Relaxed structures from a DFT study of self-trapped holes (a peroxide at charge +2) in amorphous In-Zn oxide (In:Zn = 1:2)

They can include metastable forms and reference structures, such as a clean host or a free molecule. Learned potentials proposed many of the starting structures, and made any amorphous part.

A periodic cell (In24O84Zn48, charge +2), relaxed in r2SCAN:
156
Lattice="12.4766 0 0 0 12.4766 0 0 0 12.4766" pbc="T T T"
O 9.537 9.164 0.136
O 8.771 0.44 0.161
O 2.738 9.869 0.196
O 11.272 11.428 0.155
In 0.785 10.578 0.516
In 6.616 12.465 0.554
O 11.905 6.406 0.693
O 11.733 2.142 0.811
In 7.336 9.228 0.759
O 9.201 6.537 0.93
Zn 9.661 2.015 1.006
Zn 10.458 5.14 1.08
O 1.546 4.287 1.208
O 5.219 9.373 1.203
O 4.528 12.297 1.296
Zn 10.72 7.972 1.355
In 7.269 5.951 1.507
In 9.707 11.481 1.52
O 4.415 3.06 1.599
In 3.427 5.056 1.553
O 2.839 7.115 1.641
O 0.06 8.934 1.61
Zn 3.728 10.595 1.754
Zn 0.854 7.088 1.853
O 7.771 10.894 1.993
Zn 6.259 2.937 2.124
In 0.042 3.456 2.227
O 5.293 5.863 2.243
O 7.694 4.11 2.404
O 0.934 11.688 2.433
O 6.734 1.108 2.524
In 4.748 7.904 2.539
O 9.933 0.982 2.634
O 7.155 8.015 2.716
O 10.888 4.53 2.898
Zn 3.064 2.381 3.071
Zn 5.23 0.088 3.243
In 11.91 0.4 3.235
O 1.004 2.022 3.336
O 10.623 7.883 3.345
Zn 12.031 9.456 3.445
O 10.749 10.976 3.366
O 3.252 9.929 3.545
O 3.122 4.287 3.639
Zn 7.186 9.938 3.619
Zn 8.231 1.03 3.701
Zn 9.091 4.098 3.719
O 0.877 6.795 3.791
Zn 8.755 7.591 3.886
Zn 2.173 11.645 3.902
O 3.546 0.715 3.969
Zn 4.746 5.316 4.069
O 4.07 7.193 4.354
Zn 2.218 8.303 4.394
O 5.92 11.092 4.442
In 11.342 6.195 4.451
Zn 1.761 5.255 4.551
O 9.155 5.813 4.714
O 8.599 2.653 4.908
O 8.418 9.213 4.948
Zn 9.602 10.779 4.948
O 0.664 9.413 5.075
Zn 0.654 2.509 5.208
O 0.037 4.409 5.243
Zn 4.428 10.169 5.207
O 11.678 1.103 5.27
O 8.504 12.371 5.285
O 5.725 4.557 5.496
Zn 9.801 1.39 5.81
O 1.741 12.031 5.844
O 5.815 1.376 5.915
Zn 6.873 2.924 5.858
In 3.764 0.919 6.086
O 2.331 2.527 6.223
O 2.461 5.938 6.251
Zn 4.293 6.985 6.305
O 3.373 8.957 6.276
O 11.477 7.104 6.41
Zn 11.602 9.024 6.383
Zn 12.26 12.102 6.43
Zn 8.558 5.298 6.483
O 10.816 10.784 6.543
In 6.689 12.015 6.474
O 4.903 4.871 6.707
Zn 7.689 8.724 6.659
O 4.558 11.499 6.769
In 1.862 10.243 6.942
Zn 2.986 4.194 6.954
Zn 11.821 4.255 7.02
O 5.907 7.856 7.18
In 1.066 6.999 7.329
O 7.474 3.916 7.438
O 8.617 7.07 7.439
O 7.864 10.517 7.491
O 10.043 4.484 7.626
O 9.772 1.105 7.734
Zn 1.504 1.433 7.79
O 0.481 8.936 7.893
Zn 9.556 11.543 7.87
O 0.106 2.77 8.101
Zn 8.977 2.919 8.226
Zn 4.336 8.749 8.161
O 3.335 1.071 8.293
Zn 5.875 4.321 8.438
O 0.296 12.443 8.352
O 12.412 5.696 8.482
In 10.376 6.455 8.515
O 2.845 7.528 8.518
Zn 11.404 1.34 8.778
O 6.467 12.408 8.821
O 2.75 4.31 8.935
In 7.049 7.082 8.869
O 2.501 10.53 8.949
In 4.341 11.748 8.92
Zn 0.821 4.154 9.264
O 5.296 9.815 9.391
Zn 3.515 2.543 9.498
O 5.469 5.917 9.533
In 7.323 10.534 9.637
O 5.393 3.011 9.746
Zn 1.405 8.796 9.691
O 8.036 8.573 9.919
O 9.441 11.318 9.877
Zn 1.147 11.582 9.948
Zn 6.54 1.429 9.966
O 8.396 2.286 9.975
O 8.53 5.697 10.031
In 3.287 6.176 10.015
O 10.819 7.498 10.358
O 11.118 1.446 10.661
Zn 9.307 0.655 10.778
O 0.234 9.978 10.796
O 1.55 7.216 10.911
In 10.671 9.987 11.002
O 4.311 11.89 10.979
In 8.04 3.96 11.133
O 0.218 4.389 11.061
Zn 12.306 6.439 11.265
O 4.256 7.778 11.277
O 3.026 2.256 11.404
In 8.941 7.307 11.396
Zn 11.323 3.174 11.517
Zn 5.58 6.356 11.521
In 4.671 9.876 11.486
O 3.621 4.979 11.826
O 6.757 10.688 11.757
O 1.397 12.331 11.768
O 6.385 1.736 11.931
In 4.908 3.202 11.929
Zn 1.871 3.734 11.885
Zn 12.197 0.665 12.119
Zn 3.25 0.416 12.192
O 6.474 4.692 12.252
O 6.985 7.384 12.344
O 9.664 3.695 12.444
Zn 2.628 7.927 12.381

A periodic cell (In24O84Zn48, charge +2), relaxed in HSE06:
156
Lattice="12.4766 0 0 0 12.4766 0 0 0 12.4766" pbc="T T T"
O 9.533 9.147 0.093
O 8.759 0.468 0.19
O 2.71 9.852 0.189
O 11.25 11.474 0.246
In 0.779 10.598 0.553
In 6.606 12.458 0.562
O 11.936 6.416 0.666
In 7.33 9.218 0.746
O 11.723 2.182 0.808
O 9.204 6.548 0.896
Zn 9.665 2.048 1.016
Zn 10.469 5.168 1.066
O 1.568 4.252 1.22
O 5.209 9.331 1.2
Zn 10.729 7.968 1.333
O 4.535 12.265 1.307
In 3.441 5.046 1.541
In 7.276 5.962 1.493
O 4.427 3.067 1.582
O 2.843 7.097 1.606
O 0.051 8.954 1.61
In 9.677 11.552 1.595
Zn 3.726 10.558 1.742
Zn 0.858 7.11 1.852
O 7.77 10.875 1.977
Zn 6.281 2.939 2.085
In 0.044 3.462 2.229
O 5.3 5.859 2.25
O 7.712 4.124 2.377
O 6.734 1.109 2.527
In 4.742 7.876 2.539
O 0.917 11.697 2.462
O 9.944 1.014 2.658
O 7.165 8.01 2.701
O 10.899 4.542 2.871
Zn 3.062 2.384 3.068
Zn 5.227 0.083 3.244
In 11.905 0.399 3.267
O 0.981 2.02 3.328
O 10.627 7.878 3.332
Zn 12.013 9.46 3.447
O 10.733 10.996 3.396
O 3.245 9.945 3.547
O 3.116 4.289 3.61
Zn 7.181 9.925 3.611
Zn 8.218 1.056 3.725
Zn 9.097 4.113 3.71
O 0.866 6.808 3.781
Zn 8.763 7.6 3.885
Zn 2.17 11.645 3.925
O 3.547 0.72 3.983
Zn 4.71 5.342 4.09
In 11.344 6.205 4.446
O 4.088 7.22 4.379
Zn 2.223 8.316 4.416
O 5.927 11.089 4.448
Zn 1.718 5.231 4.496
O 9.171 5.818 4.712
O 8.6 2.669 4.91
O 8.412 9.217 4.948
Zn 9.594 10.782 4.99
O 0.655 9.423 5.082
Zn 0.658 2.494 5.205
O -0.001 4.38 5.199
Zn 4.43 10.169 5.199
O 11.68 1.082 5.287
O 8.5 12.383 5.302
O 5.652 4.516 5.512
Zn 9.8 1.397 5.82
O 5.822 1.366 5.94
Zn 6.866 2.929 5.861
O 1.734 12.012 5.878
In 3.781 0.914 6.092
O 2.341 2.497 6.212
O 2.411 5.866 6.181
O 3.369 8.979 6.273
Zn 4.223 6.959 6.391
O 11.501 7.091 6.41
Zn 11.638 9.011 6.397
Zn 12.247 12.074 6.445
Zn 8.578 5.31 6.489
In 6.682 12.009 6.478
O 10.809 10.759 6.585
O 4.895 4.852 6.711
Zn 7.694 8.731 6.666
O 4.558 11.5 6.779
Zn 2.978 4.174 6.954
Zn 11.833 4.242 7.001
In 1.886 10.24 6.969
O 5.942 7.863 7.196
In 1.122 6.96 7.324
O 7.476 3.928 7.426
O 8.65 7.075 7.444
O 7.854 10.539 7.499
O 10.057 4.486 7.629
O 9.774 1.125 7.747
Zn 1.505 1.396 7.762
O 0.546 8.877 7.892
Zn 9.537 11.566 7.884
O 0.118 2.749 8.074
Zn 8.967 2.938 8.233
Zn 4.383 8.756 8.164
O 3.331 1.054 8.297
O 3.051 7.332 8.313
Zn 5.883 4.327 8.441
O 12.457 5.659 8.427
O 0.294 12.43 8.37
In 10.43 6.451 8.458
Zn 11.417 1.341 8.784
O 6.447 12.405 8.844
O 2.763 4.285 8.934
In 7.08 7.082 8.865
In 4.333 11.745 8.928
O 2.478 10.5 8.981
Zn 0.837 4.127 9.242
O 5.289 9.838 9.404
Zn 3.523 2.527 9.501
O 5.508 5.918 9.54
In 7.304 10.54 9.642
O 5.39 3.017 9.749
Zn 1.248 8.849 9.736
O 8.034 8.592 9.912
O 9.389 11.381 9.902
Zn 6.53 1.441 9.972
O 8.373 2.329 9.992
O 8.467 5.712 10.038
In 3.329 6.17 9.976
Zn 1.155 11.603 9.976
O 10.836 7.346 10.313
O 11.118 1.445 10.669
Zn 9.28 0.724 10.801
O 1.575 7.242 10.806
O 0.135 10.039 10.826
O 0.248 4.365 11.041
O 4.261 11.86 10.976
In 8.043 4.005 11.14
In 10.604 10.17 11.098
Zn 12.339 6.403 11.234
O 4.265 7.784 11.24
O 3.042 2.25 11.41
In 8.973 7.32 11.356
Zn 11.325 3.186 11.508
Zn 5.605 6.366 11.505
In 4.658 9.874 11.486
O 3.619 4.988 11.809
O 6.736 10.686 11.769
O 1.381 12.332 11.807
O 6.341 1.705 11.938
In 4.909 3.208 11.918
Zn 1.891 3.736 11.889
Zn 3.255 0.417 12.203
Zn 12.191 0.689 12.153
O 6.469 4.681 12.264
O 7.006 7.383 12.334
Zn 2.645 7.908 12.34
O 9.669 3.717 12.422

A periodic cell (In24O84Zn48, charge +1, net moment 1 μB), relaxed in r2SCAN:
156
Lattice="12.4766 0 0 0 12.4766 0 0 0 12.4766" pbc="T T T"
O 8.755 0.484 0.167
O 9.53 9.182 0.159
O 2.737 9.853 0.22
O 11.271 11.431 0.165
In 0.794 10.583 0.523
In 6.604 0.031 0.57
O 11.898 6.435 0.681
O 11.725 2.165 0.821
In 7.311 9.23 0.797
Zn 9.607 2.083 1.031
O 9.199 6.545 0.952
Zn 10.469 5.148 1.056
O 1.574 4.372 1.256
O 5.204 9.32 1.255
O 4.517 12.264 1.319
Zn 10.731 7.991 1.365
In 7.287 5.881 1.467
In 9.698 11.501 1.514
O 4.412 3.046 1.627
O 0.076 8.935 1.621
In 3.493 5.054 1.677
O 2.863 7.112 1.7
Zn 0.873 7.066 1.845
Zn 3.734 10.541 1.794
O 7.772 10.911 2.009
In 0.071 3.47 2.223
O 7.878 3.966 2.209
O 5.365 5.853 2.204
O 0.951 11.684 2.449
O 6.721 1.113 2.541
Zn 6.187 3.013 2.477
O 9.946 0.98 2.615
In 4.826 7.823 2.625
O 7.165 8.052 2.749
O 10.914 4.549 2.873
Zn 3.082 2.374 3.1
In 11.92 0.402 3.23
Zn 5.227 0.075 3.251
O 1.012 2.027 3.338
O 10.629 7.898 3.351
O 10.76 10.979 3.365
Zn 12.051 9.459 3.454
O 3.246 9.906 3.592
Zn 7.201 9.96 3.646
Zn 8.246 1.018 3.687
Zn 9.114 4.08 3.697
O 3.122 4.265 3.723
O 0.868 6.779 3.783
Zn 8.758 7.604 3.875
Zn 2.185 11.633 3.927
O 3.555 0.71 4.009
O 6.116 3.88 4.215
In 11.338 6.199 4.448
O 4.109 7.069 4.414
Zn 2.236 8.246 4.423
Zn 4.753 5.146 4.49
O 5.919 11.094 4.472
Zn 1.723 5.233 4.57
O 9.145 5.81 4.671
O 8.703 2.618 4.881
O 8.438 9.218 4.968
Zn 9.619 10.783 4.95
O 0.662 9.38 5.098
Zn 0.658 2.508 5.217
O 12.455 4.385 5.249
Zn 4.43 10.162 5.234
O 11.709 1.075 5.273
O 8.498 12.358 5.281
Zn 6.872 2.926 5.697
Zn 9.837 1.354 5.799
O 1.746 12.007 5.864
O 5.815 1.39 6.031
In 3.758 0.934 6.129
O 2.304 2.531 6.271
O 2.298 5.948 6.272
O 3.373 8.929 6.276
Zn 8.553 5.326 6.444
Zn 4.233 6.931 6.412
O 11.436 7.101 6.415
Zn 11.579 9.019 6.392
In 6.687 12.019 6.499
Zn 12.283 12.096 6.459
O 4.757 4.947 6.573
O 10.821 10.792 6.559
Zn 7.676 8.742 6.665
O 4.542 11.495 6.791
In 1.856 10.206 6.939
Zn 2.981 4.237 6.985
Zn 11.773 4.259 7.032
O 5.906 7.905 7.204
O 7.392 3.952 7.28
In 0.983 7.003 7.39
O 8.593 7.076 7.436
O 7.863 10.526 7.513
O 9.986 4.48 7.616
O 9.749 1.103 7.724
Zn 1.491 1.475 7.838
O 0.448 8.95 7.928
Zn 9.551 11.543 7.883
O 0.065 2.793 8.127
Zn 8.87 2.915 8.119
Zn 5.718 4.376 8.226
Zn 4.336 8.761 8.179
O 3.32 1.087 8.341
O 0.284 12.475 8.379
O 2.842 7.524 8.514
O 12.325 5.704 8.551
In 10.301 6.44 8.565
Zn 11.364 1.356 8.784
O 6.45 12.402 8.828
In 7.026 7.107 8.875
O 2.483 10.527 8.95
In 4.323 11.75 8.94
O 2.701 4.324 8.983
Zn 0.783 4.164 9.295
O 5.287 9.826 9.418
Zn 3.538 2.58 9.535
O 5.465 5.927 9.514
O 5.408 3.1 9.675
Zn 1.424 8.816 9.717
In 7.311 10.548 9.664
Zn 6.494 1.488 9.88
O 8.379 2.297 9.908
O 8.037 8.589 9.922
O 9.434 11.33 9.896
O 8.575 5.738 10.014
In 3.297 6.18 10.024
Zn 1.147 11.602 9.961
O 10.808 7.557 10.383
O 11.101 1.456 10.672
Zn 9.278 0.685 10.779
O 0.239 9.996 10.812
O 1.568 7.234 10.932
In 10.672 9.98 11.005
O 4.251 11.873 10.993
In 8.058 3.975 11.054
O 0.247 4.409 11.111
Zn 12.31 6.472 11.257
O 4.26 7.791 11.277
O 3.051 2.291 11.442
In 8.932 7.34 11.42
Zn 11.353 3.179 11.525
Zn 5.567 6.353 11.533
In 4.66 9.883 11.519
O 6.326 1.684 11.836
O 6.735 10.695 11.791
O 1.388 12.353 11.787
Zn 1.932 3.812 11.932
O 3.671 5.012 11.871
In 4.948 3.214 11.984
Zn 12.175 0.673 12.134
Zn 3.25 0.442 12.217
O 6.519 4.696 12.197
O 6.988 7.389 12.345
O 9.675 3.723 12.387
Zn 2.669 7.897 12.431

A periodic cell (In24O84Zn48, charge +1, net moment 1 μB), relaxed in HSE06:
156
Lattice="12.4766 0 0 0 12.4766 0 0 0 12.4766" pbc="T T T"
O 9.524 9.18 0.135
O 8.745 0.481 0.178
O 2.715 9.842 0.208
O 11.254 11.457 0.221
In 0.789 10.599 0.547
In 6.595 0.024 0.571
O 11.917 6.439 0.666
O 11.725 2.187 0.81
In 7.29 9.223 0.787
O 9.194 6.555 0.923
Zn 9.645 2.063 1.01
Zn 10.465 5.171 1.056
O 1.592 4.316 1.266
Zn 10.733 7.987 1.35
O 5.191 9.284 1.256
O 4.527 12.242 1.324
In 7.276 5.922 1.472
O 4.399 3.047 1.596
O 0.065 8.954 1.614
In 9.68 11.526 1.559
In 3.49 5.044 1.665
O 2.849 7.094 1.66
Zn 0.867 7.092 1.85
Zn 3.732 10.519 1.777
O 7.772 10.886 1.997
In 0.063 3.466 2.22
O 5.343 5.863 2.186
O 7.811 4.063 2.306
Zn 6.175 2.992 2.415
O 6.729 1.104 2.535
O 0.934 11.687 2.471
O 9.959 0.985 2.622
In 4.795 7.806 2.623
O 7.171 8.033 2.735
O 10.92 4.552 2.854
Zn 3.064 2.374 3.093
Zn 5.227 0.069 3.251
In 11.912 0.389 3.257
O 0.982 2.021 3.332
O 10.634 7.892 3.341
O 10.744 10.984 3.385
Zn 12.041 9.459 3.453
O 3.242 9.925 3.588
Zn 7.195 9.94 3.638
Zn 8.247 1.033 3.697
Zn 9.134 4.099 3.715
O 3.128 4.263 3.708
O 0.86 6.785 3.774
Zn 8.768 7.607 3.879
Zn 2.18 11.633 3.945
O 3.557 0.715 4.016
O 6.11 3.864 4.195
O 4.107 7.104 4.434
Zn 2.247 8.253 4.45
Zn 1.694 5.213 4.528
Zn 4.723 5.168 4.506
In 11.348 6.211 4.45
O 5.93 11.091 4.475
O 9.176 5.822 4.692
O 8.717 2.62 4.881
O 8.431 9.217 4.968
Zn 9.612 10.781 4.982
O 0.663 9.386 5.1
Zn 0.65 2.497 5.215
O 12.424 4.361 5.219
Zn 4.431 10.171 5.222
O 11.707 1.051 5.285
O 8.495 12.364 5.292
Zn 6.9 2.92 5.712
Zn 9.836 1.349 5.815
O 1.738 11.989 5.889
O 5.824 1.388 6.022
In 3.777 0.938 6.128
O 2.25 5.886 6.231
O 2.311 2.502 6.253
O 3.381 8.96 6.279
O 11.475 7.089 6.409
Zn 11.614 9.004 6.403
Zn 8.582 5.348 6.469
Zn 4.171 6.888 6.485
In 6.68 12.02 6.496
Zn 12.273 12.072 6.474
O 4.749 4.921 6.567
O 10.816 10.766 6.59
Zn 7.69 8.748 6.679
O 4.547 11.51 6.793
Zn 2.974 4.216 6.979
Zn 11.784 4.271 7.024
In 1.879 10.205 6.956
O 5.946 7.901 7.218
O 7.405 3.964 7.276
In 1.02 6.971 7.389
O 8.633 7.087 7.465
O 7.853 10.548 7.518
O 10.001 4.485 7.642
O 9.75 1.117 7.742
Zn 1.494 1.451 7.81
O 0.507 8.907 7.925
Zn 9.539 11.556 7.895
O 0.08 2.787 8.105
Zn 8.87 2.934 8.142
Zn 5.724 4.382 8.223
Zn 4.383 8.772 8.159
O 3.322 1.077 8.335
O 3.005 7.372 8.349
O 0.284 12.473 8.391
O 12.348 5.69 8.525
In 10.323 6.423 8.581
Zn 11.38 1.369 8.787
O 6.438 12.404 8.844
In 7.052 7.111 8.879
In 4.319 11.753 8.938
O 2.71 4.309 8.981
O 2.468 10.508 8.97
Zn 0.795 4.155 9.281
O 5.28 9.849 9.418
Zn 3.542 2.571 9.53
O 5.511 5.923 9.527
O 5.403 3.103 9.676
Zn 1.32 8.866 9.746
In 7.293 10.554 9.665
Zn 6.49 1.499 9.891
O 8.363 2.335 9.934
O 8.027 8.607 9.926
O 9.401 11.36 9.914
O 8.565 5.748 10.024
In 3.336 6.176 9.986
Zn 1.155 11.621 9.979
O 10.818 7.481 10.371
O 11.097 1.462 10.676
Zn 9.261 0.724 10.787
O 1.588 7.256 10.838
O 0.168 10.044 10.829
O 4.208 11.85 10.981
In 8.066 4.014 11.072
O 0.262 4.398 11.097
In 10.626 10.093 11.07
Zn 12.337 6.459 11.242
O 4.269 7.799 11.242
O 3.062 2.29 11.437
In 8.947 7.359 11.402
Zn 11.349 3.194 11.522
Zn 5.576 6.353 11.532
In 4.645 9.882 11.506
O 6.283 1.659 11.846
O 3.671 5.024 11.849
O 6.708 10.691 11.797
O 1.379 12.352 11.815
Zn 1.944 3.812 11.927
In 4.947 3.224 11.961
Zn 12.169 0.682 12.145
Zn 3.258 0.448 12.215
O 6.521 4.683 12.217
O 6.999 7.394 12.334
O 9.67 3.727 12.395
Zn 2.684 7.883 12.39

A periodic cell (In24O84Zn48, charge +1, net moment 1 μB), relaxed in HSE06:
156
Lattice="12.4766 0 0 0 12.4766 0 0 0 12.4766" pbc="T T T"
O 9.526 9.175 0.128
O 8.743 0.494 0.185
O 2.713 9.839 0.21
O 11.251 11.464 0.231
In 6.593 0.019 0.572
In 0.789 10.601 0.551
O 11.926 6.437 0.671
O 11.717 2.193 0.814
In 7.294 9.219 0.786
O 9.2 6.558 0.921
Zn 9.627 2.087 1.022
Zn 10.468 5.172 1.054
O 1.603 4.306 1.268
Zn 10.738 7.986 1.349
O 5.192 9.28 1.253
O 4.525 12.236 1.325
In 7.288 5.899 1.46
O 4.406 3.046 1.595
O 0.066 8.955 1.617
In 9.675 11.544 1.568
In 3.5 5.043 1.664
O 2.86 7.09 1.662
Zn 3.732 10.511 1.78
Zn 0.874 7.095 1.852
O 7.772 10.885 1.993
In 0.066 3.47 2.22
O 5.361 5.848 2.201
O 7.838 4.036 2.272
Zn 6.193 2.992 2.396
O 6.727 1.099 2.536
O 0.931 11.692 2.471
O 9.957 0.997 2.63
In 4.816 7.797 2.624
O 7.168 8.041 2.737
O 10.924 4.557 2.854
Zn 3.066 2.375 3.088
Zn 5.223 0.068 3.25
In 11.911 0.395 3.259
O 0.982 2.023 3.332
O 10.633 7.894 3.341
O 10.742 10.991 3.388
Zn 12.037 9.463 3.455
O 3.237 9.93 3.591
Zn 7.195 9.944 3.638
Zn 8.242 1.038 3.702
Zn 9.133 4.097 3.704
O 3.127 4.264 3.707
O 0.862 6.79 3.777
Zn 8.766 7.609 3.877
Zn 2.178 11.635 3.944
O 3.555 0.717 4.016
O 6.073 3.83 4.206
In 11.346 6.212 4.448
O 4.115 7.106 4.434
Zn 2.248 8.259 4.449
Zn 1.692 5.215 4.525
Zn 4.711 5.17 4.514
O 5.928 11.091 4.476
O 9.169 5.82 4.685
O 8.71 2.627 4.884
O 8.432 9.219 4.968
Zn 9.61 10.785 4.985
O 0.658 9.391 5.103
Zn 0.652 2.497 5.214
O 12.425 4.362 5.216
Zn 4.429 10.169 5.223
O 11.706 1.055 5.287
O 8.493 12.368 5.295
Zn 6.899 2.914 5.727
Zn 9.835 1.354 5.814
O 1.737 11.992 5.89
O 5.819 1.386 6.028
In 3.772 0.934 6.128
O 2.253 5.887 6.227
O 2.31 2.503 6.256
O 3.375 8.958 6.277
O 11.472 7.089 6.408
Zn 11.611 9.005 6.405
Zn 8.583 5.347 6.465
Zn 4.171 6.892 6.486
In 6.677 12.017 6.498
Zn 12.271 12.073 6.474
O 4.749 4.922 6.57
O 10.814 10.768 6.593
Zn 7.691 8.748 6.678
O 4.544 11.507 6.794
Zn 2.973 4.217 6.981
Zn 11.788 4.269 7.022
In 1.876 10.206 6.958
O 5.946 7.904 7.219
O 7.404 3.967 7.279
In 1.022 6.972 7.385
O 8.633 7.087 7.459
O 7.853 10.548 7.518
O 10.002 4.483 7.636
O 9.75 1.119 7.741
Zn 1.491 1.448 7.812
O 0.504 8.905 7.926
Zn 9.536 11.56 7.896
O 0.079 2.785 8.106
Zn 8.872 2.935 8.142
Zn 5.722 4.385 8.226
Zn 4.38 8.77 8.162
O 3.319 1.073 8.335
O 3.006 7.369 8.347
O 0.282 12.47 8.392
O 12.353 5.683 8.513
In 10.328 6.42 8.572
Zn 11.379 1.367 8.789
O 6.434 12.402 8.843
In 7.054 7.109 8.876
In 4.316 11.75 8.94
O 2.712 4.308 8.982
O 2.463 10.506 8.972
Zn 0.798 4.152 9.28
O 5.278 9.848 9.419
Zn 3.542 2.568 9.528
O 5.508 5.926 9.525
O 5.403 3.101 9.675
Zn 1.309 8.865 9.75
In 7.291 10.553 9.665
Zn 6.489 1.497 9.89
O 8.36 2.335 9.932
O 8.028 8.607 9.924
O 9.394 11.37 9.917
O 8.556 5.75 10.015
In 3.334 6.177 9.987
Zn 1.153 11.621 9.982
O 10.822 7.455 10.366
O 11.098 1.459 10.678
Zn 9.259 0.733 10.794
O 1.588 7.256 10.84
O 0.16 10.046 10.833
O 4.205 11.845 10.983
In 8.067 4.018 11.064
O 0.268 4.394 11.097
In 10.62 10.117 11.081
Zn 12.339 6.452 11.245
O 4.269 7.798 11.242
O 3.062 2.286 11.436
In 8.953 7.358 11.396
Zn 11.351 3.192 11.52
Zn 5.579 6.354 11.527
In 4.645 9.88 11.508
O 6.279 1.652 11.844
O 3.673 5.023 11.849
O 6.709 10.688 11.797
O 1.375 12.353 11.819
Zn 1.947 3.81 11.928
In 4.947 3.22 11.958
Zn 3.258 0.445 12.217
Zn 12.168 0.688 12.155
O 6.519 4.68 12.209
O 7.003 7.386 12.335
O 9.675 3.736 12.381
Zn 2.686 7.881 12.392
